Relaxed structures: Fm-3m Ag(111) on P63/mmc Pt2Si3(0001)

7 cells of Ag(111) on 4 of Pt2Si3(0001), with [12-3] along [11-20]; the film is strained by +2.2% and +2.2% in the plane and −1.5% along its normal. The learned potential PET-MAD placed the film on the substrate, for up to three pairs of terminations. DFT then relaxed up to 6 Å on each side of the interface, with the rest of the substrate held and the rest of the film rigid, and the same atoms of each slab alone.

The strained slab of Fm-3m Ag(111) alone (Ag35), relaxed in r2SCAN+rVV10:
35
Lattice="7.8052 0 0 -3.9026 6.7595 0 0 0 22.4" pbc="T T F"
Ag 3.658 0.907 6.574
Ag 6.444 1.87 6.574
Ag 1.426 2.84 6.575
Ag 4.213 3.805 6.574
Ag -0.8 4.77 6.574
Ag 1.985 5.735 6.574
Ag -3.034 6.7 6.574
Ag 5.332 0.584 8.888
Ag 0.316 1.549 8.886
Ag 3.102 2.515 8.886
Ag -1.915 3.481 8.885
Ag 0.872 4.446 8.888
Ag 3.66 5.412 8.887
Ag -1.357 6.379 8.887
Ag 7.007 0.262 11.19
Ag 1.989 1.228 11.19
Ag 4.777 2.193 11.19
Ag -0.241 3.159 11.19
Ag 2.547 4.125 11.19
Ag -2.471 5.09 11.19
Ag 0.317 6.056 11.19
Ag 3.663 0.9 13.508
Ag 6.45 1.866 13.508
Ag 1.433 2.832 13.508
Ag 4.22 3.797 13.508
Ag -0.797 4.763 13.508
Ag 1.99 5.729 13.508
Ag -3.028 6.694 13.508
Ag 5.335 0.583 15.826
Ag 0.318 1.548 15.826
Ag 3.105 2.514 15.826
Ag -1.912 3.479 15.826
Ag 0.875 4.445 15.826
Ag 3.663 5.411 15.826
Ag -1.355 6.376 15.826

The interface (Ag35Pt16Si24), relaxed in r2SCAN+rVV10:
75
Lattice="7.8052 0 0 -3.9026 6.7595 0 0 0 34.56" pbc="T T F"
Pt 1.941 1.131 6.629
Pt 5.843 1.131 6.629
Pt -0.01 4.511 6.629
Pt 3.892 4.511 6.629
Si -0.011 2.257 7.226
Si 3.892 2.257 7.226
Si -1.962 5.636 7.226
Si 1.94 5.636 7.226
Si 1.944 1.134 8.961
Si 5.846 1.134 8.961
Si -0.008 4.514 8.961
Si 3.895 4.514 8.961
Pt -0.008 2.261 9.708
Pt 3.895 2.261 9.708
Pt -1.959 5.641 9.708
Pt 1.944 5.641 9.708
Si 3.897 0.006 11.068
Si 7.799 0.006 11.068
Si 1.945 3.386 11.068
Si 5.848 3.386 11.068
Pt 0.012 2.259 12.42
Pt 3.886 2.276 12.419
Pt -1.963 5.638 12.447
Pt 1.931 5.627 12.421
Si 5.844 1.137 13.229
Si 1.952 1.13 13.311
Si -0.02 4.508 13.31
Si 3.888 4.524 13.31
Si 0.01 2.266 14.832
Si 3.883 2.272 14.831
Si 1.937 5.625 14.833
Si -1.96 5.64 14.887
Pt 5.846 1.136 15.632
Pt 1.949 1.144 15.767
Pt -0.004 4.505 15.765
Pt 3.881 4.514 15.766
Si -0.041 0.071 16.648
Si 3.967 0.004 16.652
Si 5.806 3.329 16.655
Si 1.941 3.389 16.706
Ag 5.862 1.16 18.54
Ag 0.902 2.042 18.681
Ag 3.681 3.197 18.664
Ag 1.301 5.022 18.67
Ag 3.056 0.244 18.895
Ag -1.337 4.065 18.883
Ag 4.18 5.962 18.901
Ag 4.227 1.557 21.038
Ag -0.795 2.392 21.037
Ag 1.964 3.429 21.002
Ag 2.446 6.327 21.038
Ag 1.406 0.531 21.122
Ag 4.755 4.385 21.117
Ag -0.265 5.352 21.115
Ag -0.269 0.849 23.376
Ag 2.518 1.814 23.376
Ag 5.306 2.78 23.376
Ag 0.288 3.746 23.376
Ag 3.076 4.711 23.376
Ag -1.942 5.677 23.376
Ag 0.846 6.643 23.376
Ag 3.081 0.203 25.693
Ag 5.869 1.169 25.693
Ag 0.851 2.135 25.693
Ag 3.638 3.1 25.693
Ag -1.379 4.066 25.693
Ag 1.408 5.031 25.693
Ag 4.196 5.997 25.693
Ag 1.405 0.527 28.012
Ag 4.193 1.493 28.012
Ag -0.825 2.459 28.012
Ag 1.963 3.424 28.012
Ag 4.75 4.39 28.012
Ag -0.268 5.355 28.012
Ag 2.52 6.321 28.012

The interface (Ag35Pt16Si24), relaxed in r2SCAN+rVV10:
75
Lattice="7.8052 0 0 -3.9026 6.7595 0 0 0 34.56" pbc="T T F"
Si 1.959 1.148 6.561
Si 5.862 1.148 6.561
Si 0.008 4.528 6.561
Si 3.911 4.528 6.561
Pt 0.008 2.274 7.238
Pt 3.911 2.274 7.238
Pt -1.943 5.654 7.238
Pt 1.96 5.654 7.238
Si 0.005 0.016 8.484
Si 3.907 0.016 8.484
Si -1.946 3.395 8.484
Si 1.956 3.395 8.484
Pt -0.009 2.253 9.955
Pt 3.894 2.253 9.955
Pt -1.96 5.633 9.955
Pt 1.943 5.633 9.955
Si 1.944 1.127 10.82
Si 5.847 1.127 10.82
Si -0.007 4.507 10.82
Si 3.895 4.507 10.82
Si 3.961 2.3 12.349
Si 0.036 2.284 12.365
Si -1.924 5.658 12.369
Si 1.988 5.676 12.365
Pt 2.052 1.188 13.17
Pt 5.911 1.18 13.23
Pt 3.945 4.549 13.235
Pt 0.073 4.559 13.223
Si 1.702 3.265 14.672
Si -0.276 6.597 14.707
Si 3.558 6.598 14.738
Si 5.553 3.214 14.776
Pt 1.56 0.95 15.78
Pt -0.377 4.31 15.938
Pt 5.453 0.916 15.959
Pt 3.52 4.324 15.957
Si -0.334 2.012 16.697
Si 3.457 2.073 16.718
Si -2.263 5.534 16.702
Si 1.585 5.442 16.779
Ag 6.573 0.007 18.738
Ag 1.597 0.907 18.655
Ag -0.148 5.64 18.729
Ag 2.201 3.788 18.751
Ag 4.409 1.801 18.938
Ag 4.849 4.735 18.897
Ag -0.641 2.87 18.952
Ag 4.912 0.203 21.139
Ag -0.083 1.173 21.101
Ag 2.658 2.172 21.097
Ag 0.488 4.119 21.15
Ag 3.22 5.092 21.138
Ag -1.759 6.052 21.077
Ag 5.469 3.145 21.178
Ag 3.243 0.561 23.431
Ag 6.031 1.527 23.431
Ag 1.013 2.492 23.431
Ag 3.801 3.458 23.431
Ag -1.217 4.423 23.431
Ag 1.571 5.389 23.431
Ag -3.447 6.355 23.431
Ag 1.576 0.881 25.748
Ag 4.364 1.847 25.748
Ag -0.654 2.812 25.748
Ag 2.133 3.778 25.748
Ag 4.921 4.744 25.748
Ag -0.097 5.709 25.748
Ag 2.691 6.675 25.748
Ag 4.918 0.239 28.066
Ag -0.1 1.205 28.066
Ag 2.688 2.171 28.066
Ag 5.475 3.136 28.066
Ag 0.457 4.102 28.066
Ag 3.245 5.068 28.066
Ag -1.773 6.033 28.066
